Relaxed surfaces of Be3Cu13Ge2 (P-6m2)

Miller indices refer to the conventional cell with roughly a = 7.6 Å, c = 4.1 Å. A slab's termination, or an adsorbate's site, needn't be the most stable one. Unless it was free, the lattice is the bulk crystal's, which may come from another functional.

A (0001) slab (6 Be, 26 Cu and 4 Ge atoms), relaxed in RPBE with the first 18 atoms held:
36
Lattice="7.78 0 0 -3.89 6.7377 0 0 0 20.3988" pbc="T T F"
Cu 0 0 9.156
Cu -1.251 2.211 9.156
Cu 1.251 2.211 9.156
Ge 3.89 2.246 9.156
Cu -2.601 4.549 9.156
Ge 0 4.492 9.156
Cu 2.601 4.549 9.156
Cu -1.35 6.715 9.156
Cu 1.35 6.715 9.156
Be 0 1.414 11.243
Cu 2.491 1.438 11.243
Cu 5.289 1.438 11.243
Cu -1.308 3.737 11.243
Cu 1.308 3.737 11.243
Cu 3.89 3.862 11.243
Be -2.666 6.031 11.243
Cu 0 6.002 11.243
Be 2.666 6.031 11.243
Cu 2.455 1.418 7.014
Cu 5.325 1.418 7.014
Cu -1.306 3.738 7.018
Cu 1.306 3.738 7.018
Cu 3.89 3.903 7.014
Cu 0 6 7.018
Be 0 1.4 7.208
Be -2.677 6.038 7.208
Be 2.677 6.038 7.208
Cu 0 0 13.08
Cu -1.267 2.23 13.319
Cu 1.267 2.23 13.319
Cu -2.592 4.526 13.319
Cu 2.592 4.526 13.319
Cu -1.325 6.719 13.319
Cu 1.325 6.719 13.319
Ge 3.89 2.246 13.427
Ge 0 4.492 13.519

A (0001) slab (6 Be, 26 Cu and 4 Ge atoms), relaxed in RPBE with the first 18 atoms held:
36
Lattice="7.78 0 0 -3.89 6.7377 0 0 0 20.3988" pbc="T T F"
Cu 2.455 1.418 5.764
Cu 5.325 1.418 5.764
Cu -1.306 3.738 5.768
Cu 1.306 3.738 5.768
Cu 3.89 3.903 5.764
Cu 0 6 5.768
Be 0 1.4 5.958
Be -2.677 6.038 5.958
Be 2.677 6.038 5.958
Cu 0 0 7.906
Cu -1.251 2.211 7.906
Cu 1.251 2.211 7.906
Ge 3.89 2.246 7.906
Cu -2.601 4.549 7.906
Ge 0 4.492 7.906
Cu 2.601 4.549 7.906
Cu -1.35 6.715 7.906
Cu 1.35 6.715 7.906
Be 0 1.475 9.933
Be -2.612 6 9.933
Be 2.612 6 9.933
Cu 2.532 1.462 10.013
Cu 5.248 1.462 10.013
Cu -1.287 3.749 10
Cu 1.287 3.749 10
Cu 3.89 3.815 10.013
Cu 0 5.978 10
Cu 0 0 11.73
Cu -1.264 2.227 12.066
Cu 1.264 2.227 12.066
Cu -2.593 4.529 12.066
Cu 2.593 4.529 12.066
Cu -1.329 6.719 12.066
Cu 1.329 6.719 12.066
Ge 3.89 2.246 12.21
Ge 0 4.492 12.286

A (0001) slab (6 Be, 26 Cu and 4 Ge atoms), relaxed in RPBE with the first 18 atoms held:
36
Lattice="7.78 0 0 -3.89 6.7377 0 0 0 20.3988" pbc="T T F"
Ge 0 4.492 5.63
Ge 3.89 2.246 5.721
Cu -1.267 2.23 5.83
Cu 1.267 2.23 5.83
Cu -2.592 4.526 5.83
Cu 2.592 4.526 5.83
Cu -1.325 6.719 5.83
Cu 1.325 6.719 5.83
Cu 0 0 6.068
Be 0 1.414 7.906
Cu 2.491 1.438 7.906
Cu 5.289 1.438 7.906
Cu -1.308 3.737 7.906
Cu 1.308 3.737 7.906
Cu 3.89 3.862 7.906
Be -2.666 6.031 7.906
Cu 0 6.002 7.906
Be 2.666 6.031 7.906
Cu 0 0 9.841
Cu -1.256 2.216 9.993
Cu 1.256 2.216 9.993
Cu -2.599 4.542 9.993
Ge 0 4.492 10.034
Cu 2.599 4.542 9.993
Cu -1.343 6.717 9.993
Cu 1.343 6.717 9.993
Ge 3.89 2.246 10.132
Be 0 1.368 11.91
Be -2.705 6.053 11.91
Be 2.705 6.053 11.91
Cu -1.309 3.736 12.138
Cu 1.309 3.736 12.138
Cu 0 6.003 12.138
Cu 2.416 1.395 12.157
Cu 5.364 1.395 12.157
Cu 3.89 3.948 12.157

A (0001) slab with Cl added as an adsorbate (6 Be, 1 Cl, 26 Cu and 4 Ge atoms), relaxed in RPBE with the first 18 atoms held:
37
Lattice="7.78 0 0 -3.89 6.7377 0 0 0 20.3988" pbc="T T F"
Ge 0 4.492 5.63
Ge 3.89 2.246 5.721
Cu -1.267 2.23 5.83
Cu 1.267 2.23 5.83
Cu -2.592 4.526 5.83
Cu 2.592 4.526 5.83
Cu -1.325 6.719 5.83
Cu 1.325 6.719 5.83
Cu 0 0 6.068
Be 0 1.414 7.906
Cu 2.491 1.438 7.906
Cu 5.289 1.438 7.906
Cu -1.308 3.737 7.906
Cu 1.308 3.737 7.906
Cu 3.89 3.862 7.906
Be -2.666 6.031 7.906
Cu 0 6.002 7.906
Be 2.666 6.031 7.906
Cu 0 0 9.773
Cu -1.276 2.215 10.012
Cu 1.276 2.215 10.012
Ge 3.89 2.246 10.048
Cu -2.609 4.525 10.012
Ge 0 4.492 9.968
Cu 2.609 4.525 10.012
Cu -1.333 6.735 10.012
Cu 1.333 6.735 10.012
Be 0 1.352 11.83
Be -2.719 6.062 11.83
Be 2.719 6.062 11.83
Cu -1.28 3.753 12.093
Cu 1.28 3.753 12.093
Cu 0 5.97 12.093
Cu 2.334 1.347 12.242
Cu 5.446 1.347 12.242
Cu 3.89 4.043 12.242
Cl 3.89 2.246 13.856

A (0001) slab with Cl added as an adsorbate (6 Be, 1 Cl, 26 Cu and 4 Ge atoms), relaxed in RPBE with the first 18 atoms held:
37
Lattice="7.78 0 0 -3.89 6.7377 0 0 0 20.3988" pbc="T T F"
Ge 0 4.492 5.63
Ge 3.89 2.246 5.721
Cu -1.267 2.23 5.83
Cu 1.267 2.23 5.83
Cu -2.592 4.526 5.83
Cu 2.592 4.526 5.83
Cu -1.325 6.719 5.83
Cu 1.325 6.719 5.83
Cu 0 0 6.068
Be 0 1.414 7.906
Cu 2.491 1.438 7.906
Cu 5.289 1.438 7.906
Cu -1.308 3.737 7.906
Cu 1.308 3.737 7.906
Cu 3.89 3.862 7.906
Be -2.666 6.031 7.906
Cu 0 6.002 7.906
Be 2.666 6.031 7.906
Cu 3.89 6.727 9.877
Cu -1.252 2.218 10.028
Cu 1.252 2.218 10.028
Ge 3.89 2.254 9.999
Cu -2.588 4.53 9.986
Ge 0 4.46 10.037
Cu 2.588 4.53 9.986
Cu -1.34 6.712 9.966
Cu 1.34 6.712 9.966
Be -2.682 6.011 11.876
Be 2.682 6.011 11.876
Be 0 1.303 11.998
Cu 2.546 1.438 12.087
Cu 5.234 1.438 12.087
Cu 3.89 3.897 12.136
Cu 0 6.051 12.113
Cu -1.406 3.901 12.182
Cu 1.406 3.901 12.182
Cl 0 2.517 13.718

A (0001) slab with Cl added as an adsorbate (6 Be, 1 Cl, 26 Cu and 4 Ge atoms), relaxed in RPBE with the first 18 atoms held:
37
Lattice="7.78 0 0 -3.89 6.7377 0 0 0 20.3988" pbc="T T F"
Ge 0 4.492 5.63
Ge 3.89 2.246 5.721
Cu -1.267 2.23 5.83
Cu 1.267 2.23 5.83
Cu -2.592 4.526 5.83
Cu 2.592 4.526 5.83
Cu -1.325 6.719 5.83
Cu 1.325 6.719 5.83
Cu 0 0 6.068
Be 0 1.414 7.906
Cu 2.491 1.438 7.906
Cu 5.289 1.438 7.906
Cu -1.308 3.737 7.906
Cu 1.308 3.737 7.906
Cu 3.89 3.862 7.906
Be -2.666 6.031 7.906
Cu 0 6.002 7.906
Be 2.666 6.031 7.906
Cu 0.007 -0.001 9.904
Cu -1.25 2.217 9.92
Cu 1.272 2.209 10.015
Ge 3.883 2.228 10.044
Cu -2.587 4.53 10.042
Ge -0.004 4.51 10.036
Cu 2.597 4.54 9.956
Cu -1.338 6.702 10.02
Cu 1.338 6.723 9.981
Be -0.088 1.419 11.836
Be 2.639 6.039 11.885
Be -2.81 6.024 12.008
Cu 5.338 1.438 12.133
Cu 2.545 1.48 12.144
Cu -1.212 3.604 12.097
Cu 1.352 3.714 12.131
Cu 3.887 3.843 12.115
Cu 0.213 5.975 12.181
Cl -1.721 6.331 13.75

A (0001) slab with Cl added as an adsorbate (6 Be, 1 Cl, 26 Cu and 4 Ge atoms), relaxed in RPBE with the first 18 atoms held:
37
Lattice="7.78 0 0 -3.89 6.7377 0 0 0 20.3988" pbc="T T F"
Cu 2.455 1.418 5.764
Cu 5.325 1.418 5.764
Cu -1.306 3.738 5.768
Cu 1.306 3.738 5.768
Cu 3.89 3.903 5.764
Cu 0 6 5.768
Be 0 1.4 5.958
Be -2.677 6.038 5.958
Be 2.677 6.038 5.958
Cu 0 0 7.906
Cu -1.251 2.211 7.906
Cu 1.251 2.211 7.906
Ge 3.89 2.246 7.906
Cu -2.601 4.549 7.906
Ge 0 4.492 7.906
Cu 2.601 4.549 7.906
Cu -1.35 6.715 7.906
Cu 1.35 6.715 7.906
Be 0 1.431 9.925
Be -2.65 6.022 9.925
Be 2.65 6.022 9.925
Cu 2.526 1.458 10.002
Cu 5.254 1.458 10.002
Cu -1.282 3.752 9.979
Cu 1.282 3.752 9.979
Cu 3.89 3.821 10.002
Cu 0 5.972 9.979
Cu 0 0 11.798
Cu -1.274 2.256 12.038
Cu 1.274 2.256 12.038
Cu -2.573 4.506 12.038
Cu 2.573 4.506 12.038
Cu -1.299 6.713 12.038
Cu 1.299 6.713 12.038
Ge 3.89 2.246 12.173
Ge 0 4.492 12.297
Cl 0 0 14.075

A (0001) slab with OH added as an adsorbate (6 Be, 26 Cu, 4 Ge, 1 H and 1 O atoms), relaxed in RPBE with the first 18 atoms held:
38
Lattice="7.78 0 0 -3.89 6.7377 0 0 0 20.3988" pbc="T T F"
Ge 0 4.492 5.63
Ge 3.89 2.246 5.721
Cu -1.267 2.23 5.83
Cu 1.267 2.23 5.83
Cu -2.592 4.526 5.83
Cu 2.592 4.526 5.83
Cu -1.325 6.719 5.83
Cu 1.325 6.719 5.83
Cu 0 0 6.068
Be 0 1.414 7.906
Cu 2.491 1.438 7.906
Cu 5.289 1.438 7.906
Cu -1.308 3.737 7.906
Cu 1.308 3.737 7.906
Cu 3.89 3.862 7.906
Be -2.666 6.031 7.906
Cu 0 6.002 7.906
Be 2.666 6.031 7.906
Cu 0.002 0.001 9.789
Ge 3.892 2.247 9.898
Cu -1.255 2.211 10.026
Cu 1.26 2.211 10.027
Cu -2.603 4.545 10.026
Ge 0.002 4.493 9.999
Cu 2.607 4.544 10.026
Cu -1.345 6.723 10.027
Cu 1.349 6.723 10.026
Be 0.003 1.548 11.944
Be -2.548 5.966 11.944
Be 2.555 5.967 11.944
Cu 2.601 1.501 12.113
Cu 5.188 1.501 12.113
Cu 3.894 3.742 12.113
Cu -1.304 3.739 12.175
Cu 1.312 3.738 12.176
Cu 0.004 6.004 12.176
O 0.005 0.003 12.774
H 0.006 0.003 13.748
